Relaxed structures: P21/m TiS3(001) on Fm-3m TmN(100)

2 cells of TiS3(001) on 3 of TmN(100), with [010] along [011]; the film is strained by +1.6% and −0.8% in the plane and +0.2% along its normal. The learned potential PET-MAD placed the film on the substrate, for up to three pairs of terminations. DFT then relaxed up to 6 Å on each side of the interface, with the rest of the substrate held and the rest of the film rigid, and the same atoms of each slab alone.

The interface (30 N, 36 S, 12 Ti and 30 Tm atoms), relaxed in r2SCAN+rVV10:
108
Lattice="3.3775 0 0 0 10.1324 0 0 0 61.44" pbc="T T F"
Tm 1.689 1.687 6.748
Tm 1.689 5.064 6.748
Tm 1.689 8.442 6.748
N 3.374 3.375 6.8
N 3.374 6.753 6.8
N 3.374 10.13 6.8
Tm 0.001 -0.001 9.169
N 1.686 1.689 9.15
Tm 0.001 3.377 9.169
N 1.686 5.067 9.15
Tm 0.001 6.754 9.169
N 1.686 8.444 9.15
N 0 0 11.661
Tm 1.689 1.689 11.661
N 0 3.378 11.661
Tm 1.689 5.066 11.661
N 0 6.755 11.661
Tm 1.689 8.444 11.661
Tm 0 0 14.049
N 1.689 1.689 14.049
Tm 0 3.378 14.049
N 1.689 5.066 14.049
Tm 0 6.755 14.049
N 1.689 8.444 14.049
N 0 0 16.437
Tm 1.689 1.689 16.437
N 0 3.378 16.437
Tm 1.689 5.066 16.437
N 0 6.755 16.437
Tm 1.689 8.444 16.437
Tm 0 0 18.825
N 1.689 1.689 18.825
Tm 0 3.378 18.825
N 1.689 5.066 18.825
Tm 0 6.755 18.825
N 1.689 8.444 18.825
N 0 0 21.213
Tm 1.689 1.689 21.213
N 0 3.378 21.213
Tm 1.689 5.066 21.213
N 0 6.755 21.213
Tm 1.689 8.444 21.213
Tm 0 0 23.602
N 1.689 1.689 23.602
Tm 0 3.378 23.602
N 1.689 5.066 23.602
Tm 0 6.755 23.602
N 1.689 8.444 23.602
N 0 0.001 25.997
Tm 1.689 1.69 26.001
N 0 3.378 25.999
Tm 1.689 5.067 26.002
N 0 6.756 26.003
Tm 1.689 8.444 26.001
N 1.689 1.69 28.268
N 1.689 5.067 28.271
N 1.689 8.446 28.269
Tm 0 -0.001 28.368
Tm 0 3.38 28.37
Tm 0 6.757 28.374
S 0.001 0.634 31.341
S 0.001 2.678 31.342
S 0.002 5.69 31.392
S 0.001 7.745 31.38
Ti 1.69 1.656 32.88
Ti 1.69 6.721 32.899
S 1.69 4.187 33.753
S 1.69 9.258 33.752
S 0.001 1.655 34.643
S 0.001 6.722 34.66
Ti 0.001 4.19 35.531
Ti 0.001 9.256 35.531
S 1.681 0.138 37.048
S 1.698 3.166 37.031
S 1.681 5.204 37.048
S 1.698 8.232 37.031
S 0.004 1.795 40.106
S 3.376 3.831 40.134
S 0.004 6.861 40.106
S 3.376 8.898 40.134
Ti 1.689 2.804 41.629
Ti 1.689 7.871 41.629
S 1.69 0.276 42.511
S 1.69 5.342 42.511
S 0.001 2.808 43.404
S 0.001 7.874 43.404
Ti 0.001 0.278 44.287
Ti 0.001 5.345 44.287
S 1.681 1.292 45.803
S 1.698 4.321 45.786
S 1.681 6.359 45.803
S 1.698 9.387 45.786
S 0.004 2.949 48.861
S 3.376 4.986 48.889
S 0.004 8.015 48.861
S 3.376 10.052 48.889
Ti 1.689 3.959 50.384
Ti 1.689 9.025 50.384
S 1.69 1.43 51.259
S 1.69 6.496 51.259
S 0.001 3.962 52.146
S 0.001 9.028 52.146
Ti 0.001 1.434 53.023
Ti 0.001 6.5 53.023
S 1.697 0.413 54.526
S 1.68 2.449 54.528
S 1.697 5.479 54.526
S 1.68 7.515 54.528

The strained slab of P21/m TiS3(001) alone (36 S and 12 Ti atoms), relaxed in r2SCAN+rVV10:
48
Lattice="3.3775 0 0 0 10.1324 0 0 0 38.4" pbc="T T F"
S 0.009 0.639 7.621
S 3.377 2.677 7.622
S 0.01 5.705 7.621
S 3.376 7.742 7.622
Ti 1.693 1.657 9.127
Ti 1.693 6.723 9.127
S 1.693 4.191 10.003
S 1.693 9.257 10.004
S 0.004 1.658 10.901
S 0.004 6.724 10.901
Ti 0.004 4.192 11.776
Ti 0.004 9.258 11.776
S 1.684 0.14 13.292
S 1.701 3.168 13.276
S 1.684 5.206 13.292
S 1.701 8.235 13.276
S 0.007 1.797 16.35
S 0.001 3.834 16.378
S 0.007 6.863 16.35
S 0.001 8.9 16.378
Ti 1.693 2.807 17.873
Ti 1.693 7.873 17.873
S 1.693 0.278 18.756
S 1.693 5.344 18.756
S 0.004 2.81 19.649
S 0.004 7.876 19.649
Ti 0.004 0.281 20.531
Ti 0.004 5.347 20.531
S 1.684 1.295 22.048
S 1.701 4.323 22.031
S 1.684 6.361 22.048
S 1.701 9.389 22.031
S 0.007 2.952 25.106
S 0.001 4.989 25.134
S 0.007 8.018 25.106
S 0.001 10.055 25.134
Ti 1.693 3.962 26.629
Ti 1.693 9.028 26.629
S 1.693 1.432 27.503
S 1.693 6.498 27.503
S 0.004 3.964 28.391
S 0.004 9.03 28.391
Ti 0.004 1.437 29.268
Ti 0.004 6.503 29.268
S 1.7 0.416 30.77
S 1.683 2.451 30.772
S 1.7 5.482 30.77
S 1.683 7.517 30.772
